Relaxed point defects in Zr2Si2Te3S4 (P-1)

Each is one defect in a periodic cell, named by the atoms that it adds and removes. Nearby atoms may have rearranged, and its site needn't be the most stable one. Unless it was free, the lattice is the bulk crystal's, which may come from another functional.

Te in place of one Si atom (S24Si11Te19Zr12, charge +2), loosely relaxed in r2SCAN+rVV10:
66
Lattice="0.0099 -12.6625 0.0759 -11.2289 -6.3344 0.0441 4.1745 -5.2241 -13.1491" pbc="T T T"
Si 3.181 -9.74 -12.856
Si -0.487 -16.005 -12.846
Si -4.25 -22.266 -12.709
Si 3.124 -13.458 -12.734
Si -0.645 -19.711 -12.642
Si -5.821 -13.396 -12.222
Te 2.984 -7.52 -11.475
Te -4.451 -20.152 -11.356
Te 2.856 -15.587 -11.39
Te -4.635 -15.495 -11.355
Te -0.51 -13.927 -11.428
Te -0.757 -9.19 -11.396
Te -1.086 -17.767 -11.154
Te 2.681 -11.527 -11.182
Te -4.742 -11.447 -11.058
S -5.417 -13.188 -7.952
S -1.673 -13.172 -7.953
S 2.084 -13.181 -7.957
S -7.276 -10.018 -7.96
S -3.546 -10.005 -7.968
S 0.213 -10.015 -7.972
S -1.671 -6.848 -8.003
S 2.074 -6.839 -7.983
S -5.422 -19.508 -7.896
S -7.278 -16.34 -7.923
S -3.543 -16.344 -7.933
S 0.214 -16.339 -7.936
Zr -1.668 -8.956 -6.553
Zr 0.196 -5.791 -6.561
Zr 2.069 -2.63 -6.588
Zr -7.28 -18.455 -6.465
Zr -3.54 -18.459 -6.493
Zr -5.413 -15.294 -6.487
Zr -1.666 -15.293 -6.516
Zr -7.286 -12.126 -6.508
Zr -3.536 -12.126 -6.519
Zr 0.202 -12.126 -6.526
Zr -5.418 -8.957 -6.525
Zr 2.075 -8.962 -6.537
S -9.157 -17.415 -5.054
S -7.292 -14.237 -5.06
S -3.537 -14.243 -5.073
S 0.202 -14.238 -5.077
S -9.16 -11.069 -5.077
S -5.409 -11.086 -5.087
S -1.669 -11.064 -5.095
S -7.297 -7.914 -5.094
S -3.543 -7.903 -5.115
S 0.197 -7.91 -5.116
S -1.675 -4.749 -5.149
S -5.4 -17.403 -5.034
Te -9.592 -12.744 -1.893
Te -1.931 -12.736 -1.947
Te -5.723 -6.314 -1.9
Te -2.287 -8.65 -1.754
Te -6.212 -10.358 -1.659
Te -2.456 -4.055 -1.698
Te -9.885 -16.723 -1.565
Te -6.094 -14.906 -1.634
Te -9.886 -8.563 -1.591
Si -2.497 -10.8 -0.461
Si -2.69 -1.875 -0.467
Si -10.01 -10.816 -0.386
Si -6.24 -4.395 -0.392
Si -10.084 -14.589 -0.223
Te -6.802 -8.16 -0.075

S in place of one Zr atom (S25Si12Te18Zr11, charge -2), loosely relaxed in r2SCAN+rVV10:
66
Lattice="0.0099 -12.6625 0.0759 -11.2289 -6.3344 0.0441 4.1745 -5.2241 -13.1491" pbc="T T T"
Si -4.376 -22.282 -12.711
Si -0.638 -15.968 -12.738
Si 3.067 -13.452 -12.684
Si -4.424 -13.439 -12.685
Si 3.138 -9.634 -12.738
Si -0.648 -19.769 -12.606
Te -4.567 -20.15 -11.373
Te -4.6 -15.601 -11.391
Te 2.87 -15.603 -11.376
Te -0.815 -13.815 -11.437
Te -0.887 -9.264 -11.391
Te 2.941 -7.497 -11.408
Te -4.867 -11.478 -11.179
Te -1.102 -17.823 -11.092
Te 2.665 -11.52 -11.133
S -4.77 -13.426 -8.478
S -1.421 -13.235 -7.959
S -7.329 -9.994 -7.959
S -3.531 -9.948 -8.047
S -5.436 -19.469 -7.888
S -3.491 -16.383 -7.894
S -7.301 -16.264 -7.943
S 0.224 -16.35 -7.891
S 2.09 -13.162 -7.869
S 0.154 -10.04 -7.936
S 1.957 -6.854 -7.945
S -1.71 -6.837 -7.907
Zr -3.436 -12.199 -6.859
Zr -5.547 -9.015 -6.689
Zr 1.963 -8.892 -6.661
Zr -5.447 -15.032 -6.649
Zr -7.278 -18.405 -6.455
Zr -1.638 -15.336 -6.465
Zr -9.112 -9.062 -6.46
Zr -1.745 -8.93 -6.492
Zr 0.269 -5.78 -6.462
Zr -3.579 -18.427 -6.402
Zr 0.257 -12.134 -6.385
S -6.797 -12.664 -6.131
S -3.539 -14.161 -5.176
S -5.39 -11.333 -5.223
S -5.427 -17.259 -5.095
S -1.725 -11.1 -5.134
S -3.644 -7.973 -5.103
S -7.232 -7.906 -5.098
S 0.175 -7.95 -5.066
S -1.727 -4.736 -5.072
S -9.096 -17.324 -5.025
S 0.189 -14.228 -5
S -7.269 -14.259 -4.899
S -9.34 -10.976 -4.949
Te -9.735 -12.693 -1.891
Te -2.212 -12.702 -1.869
Te -5.963 -6.334 -1.922
Te -9.973 -16.679 -1.603
Te -6.149 -14.91 -1.572
Te -6.234 -10.365 -1.647
Te -9.926 -8.6 -1.647
Te -2.444 -8.607 -1.645
Te -2.495 -4.042 -1.612
Si -6.382 -4.409 -0.365
Si -10.174 -14.553 -0.262
Si -10.109 -10.754 -0.345
Si -2.64 -10.759 -0.339
Si -6.435 -8.223 -0.322
Si -2.665 -1.898 -0.299

S in place of one Zr atom (S25Si12Te18Zr11, charge -4), relaxed in r2SCAN+rVV10:
66
Lattice="0.0099 -12.6625 0.0759 -11.2289 -6.3344 0.0441 4.1745 -5.2241 -13.1491" pbc="T T T"
Si 3.122 -9.626 -12.818
Si -4.356 -22.301 -12.709
Si -0.698 -19.766 -12.693
Si -0.624 -15.956 -12.658
Si -4.392 -13.443 -12.689
Si 3.077 -13.396 -12.632
Te -0.872 -9.264 -11.454
Te 2.929 -7.479 -11.502
Te -4.515 -20.159 -11.39
Te -4.616 -15.596 -11.381
Te -0.843 -13.797 -11.367
Te 2.876 -15.535 -11.297
Te -1.021 -17.875 -11.066
Te -4.827 -11.505 -11.147
Te 2.666 -11.438 -11.116
S -0.002 -16.556 -8.143
S 2.18 -12.987 -8.131
S -5.311 -19.524 -7.952
S -7.235 -16.328 -7.955
S -5.333 -13.233 -7.979
S -7.1 -10.111 -8.042
S -3.465 -10.059 -7.995
S 0.271 -10.1 -7.955
S -1.677 -6.926 -8.032
S 2.125 -6.916 -8.043
S -3.458 -16.363 -7.908
S -1.616 -13.211 -7.906
Zr 0.294 -5.735 -6.672
Zr -7.289 -18.6 -6.589
Zr -7.318 -12.052 -6.556
Zr -5.479 -8.99 -6.569
Zr -1.605 -9.007 -6.577
Zr -3.486 -5.826 -6.553
Zr -9.11 -15.334 -6.493
Zr -5.371 -15.347 -6.524
Zr 0.301 -12.292 -6.458
Zr -3.528 -12.148 -6.541
Zr -1.491 -15.304 -6.441
S 0.928 -14.684 -5.873
S 0.254 -7.969 -5.154
S -9.074 -17.491 -5.052
S -5.328 -17.426 -5.072
S -7.248 -14.294 -5.099
S -3.576 -14.249 -5.084
S -9.126 -11.269 -5.108
S -5.382 -11.113 -5.104
S -1.692 -11.041 -5.093
S -7.061 -7.856 -5.1
S -3.463 -7.926 -5.137
S -1.573 -4.792 -5.13
S -0.385 -13.912 -4.498
Te -6.003 -6.371 -1.977
Te -9.711 -12.696 -1.919
Te -2.307 -12.614 -1.855
Te -6.176 -14.956 -1.673
Te -9.881 -8.602 -1.663
Te -2.476 -3.999 -1.719
Te -10.01 -16.682 -1.565
Te -6.183 -10.377 -1.593
Te -2.436 -8.567 -1.6
Si -10.106 -10.756 -0.365
Si -6.375 -4.436 -0.419
Si -2.709 -1.886 -0.366
Si -2.629 -10.698 -0.259
Si -6.399 -8.22 -0.301
Si -10.169 -14.534 -0.246

S in place of one Zr atom (S25Si12Te18Zr11, charge -3, atomic moments summing to 0.6 μB), loosely relaxed in r2SCAN+rVV10:
66
Lattice="0.0099 -12.6625 0.0759 -11.2289 -6.3344 0.0441 4.1745 -5.2241 -13.1491" pbc="T T T"
Si 3.12 -9.619 -12.779
Si -4.368 -22.299 -12.684
Si -0.642 -15.958 -12.669
Si -4.401 -13.451 -12.691
Si -0.677 -19.778 -12.634
Si 3.081 -13.434 -12.632
Te 2.94 -7.47 -11.462
Te -4.555 -20.161 -11.36
Te -4.615 -15.605 -11.382
Te -0.847 -13.796 -11.383
Te -0.871 -9.279 -11.413
Te 2.876 -15.581 -11.311
Te -1.135 -17.854 -11.066
Te -4.83 -11.519 -11.145
Te 2.711 -11.472 -11.107
S 0.017 -16.582 -8.164
S 2.208 -12.957 -8.171
S -5.358 -13.214 -7.969
S -1.656 -13.181 -7.97
S -7.114 -10.096 -8.037
S 0.27 -10.063 -7.969
S -3.479 -10.037 -7.989
S -1.644 -6.899 -7.996
S 2.11 -6.906 -8.008
S -5.323 -19.507 -7.927
S -3.48 -16.374 -7.928
S -7.226 -16.337 -7.918
Zr 0.306 -12.27 -6.575
Zr -7.312 -12.038 -6.558
Zr -5.484 -8.988 -6.57
Zr -1.622 -9.01 -6.573
Zr 0.331 -5.77 -6.551
Zr -7.258 -18.591 -6.508
Zr -9.09 -15.335 -6.475
Zr -5.368 -15.314 -6.513
Zr -1.535 -15.305 -6.549
Zr -3.532 -12.136 -6.542
Zr -3.47 -5.839 -6.54
S 0.955 -14.725 -6.175
S -9.115 -17.493 -5.063
S -5.339 -17.409 -5.076
S -7.239 -14.275 -5.088
S -3.522 -14.249 -5.106
S -9.113 -11.226 -5.078
S -5.38 -11.106 -5.103
S -1.651 -11.077 -5.125
S 0.241 -7.968 -5.137
S -7.093 -7.866 -5.091
S -3.469 -7.931 -5.13
S -1.585 -4.743 -5.139
S -0.216 -13.996 -4.639
Te -9.73 -12.695 -1.898
Te -2.281 -12.639 -1.854
Te -6.003 -6.346 -1.946
Te -9.903 -8.602 -1.656
Te -2.503 -4.013 -1.664
Te -9.982 -16.695 -1.573
Te -6.172 -14.924 -1.61
Te -6.194 -10.379 -1.61
Te -2.454 -8.569 -1.583
Si -10.116 -10.752 -0.353
Si -6.385 -4.419 -0.378
Si -2.642 -10.719 -0.267
Si -6.412 -8.225 -0.314
Si -2.694 -1.879 -0.331
Si -10.169 -14.554 -0.249

S in place of one Si atom (S25Si11Te18Zr12, charge +2), loosely relaxed in r2SCAN+rVV10:
66
Lattice="0.0099 -12.6625 0.0759 -11.2289 -6.3344 0.0441 4.1745 -5.2241 -13.1491" pbc="T T T"
Si -4.453 -22.233 -12.833
S 3.084 -13.164 -12.815
Si -4.309 -13.314 -12.716
Si 3.382 -9.647 -12.59
Si -0.619 -19.827 -12.468
Si -0.55 -16.049 -12.449
Te 3.03 -15.318 -11.602
Te -4.643 -20.102 -11.467
Te -4.259 -15.53 -11.507
Te -0.556 -13.748 -11.399
Te -4.999 -11.395 -11.258
Te -1.128 -9.323 -11.325
Te 3.104 -7.608 -11.18
Te -1.253 -17.892 -10.951
Te 3.346 -11.56 -10.923
S -5.436 -19.487 -7.951
S -7.33 -16.338 -7.971
S -5.45 -13.165 -7.979
S 2.04 -13.181 -7.988
S -7.328 -10.032 -8.016
S -3.553 -10.011 -8.001
S 0.184 -9.997 -7.979
S -1.67 -6.843 -7.975
S -3.547 -16.333 -7.949
S 0.167 -16.349 -7.912
S -1.696 -13.187 -7.946
S 2.015 -6.823 -7.943
Zr -5.445 -8.959 -6.617
Zr -7.311 -18.469 -6.499
Zr -3.565 -18.445 -6.52
Zr -5.429 -15.277 -6.543
Zr -1.694 -15.283 -6.47
Zr 2.053 -15.281 -6.544
Zr -7.314 -12.126 -6.515
Zr -3.564 -12.124 -6.544
Zr 0.177 -12.119 -6.547
Zr -1.705 -8.964 -6.549
Zr 2.031 -8.951 -6.532
Zr 0.163 -5.778 -6.496
S -3.605 -7.896 -5.16
S -9.165 -17.421 -5.078
S -5.449 -17.389 -5.095
S -7.303 -14.249 -5.088
S -3.592 -14.232 -5.085
S 0.187 -14.222 -5.087
S -5.436 -11.053 -5.121
S -1.696 -11.075 -5.107
S -9.164 -11.037 -5.08
S -7.301 -7.919 -5.149
S 0.156 -7.928 -5.086
S -1.729 -4.745 -5.109
Te -3.317 -9.379 -2.143
Te -9.665 -12.612 -1.939
Te -5.79 -6.276 -1.934
Te -10.123 -16.549 -1.705
Te -9.69 -8.601 -1.729
Te -1.993 -12.989 -1.645
Te -5.958 -10.179 -1.577
Te -5.96 -14.85 -1.55
Te -2.451 -4.254 -1.308
Si -9.936 -10.689 -0.359
Si -6.422 -4.357 -0.434
Si -10.186 -14.456 -0.35
Si -2.667 -11.008 -0.315
Si -6.263 -8.007 -0.203
Si -2.581 -2.086 -0.028
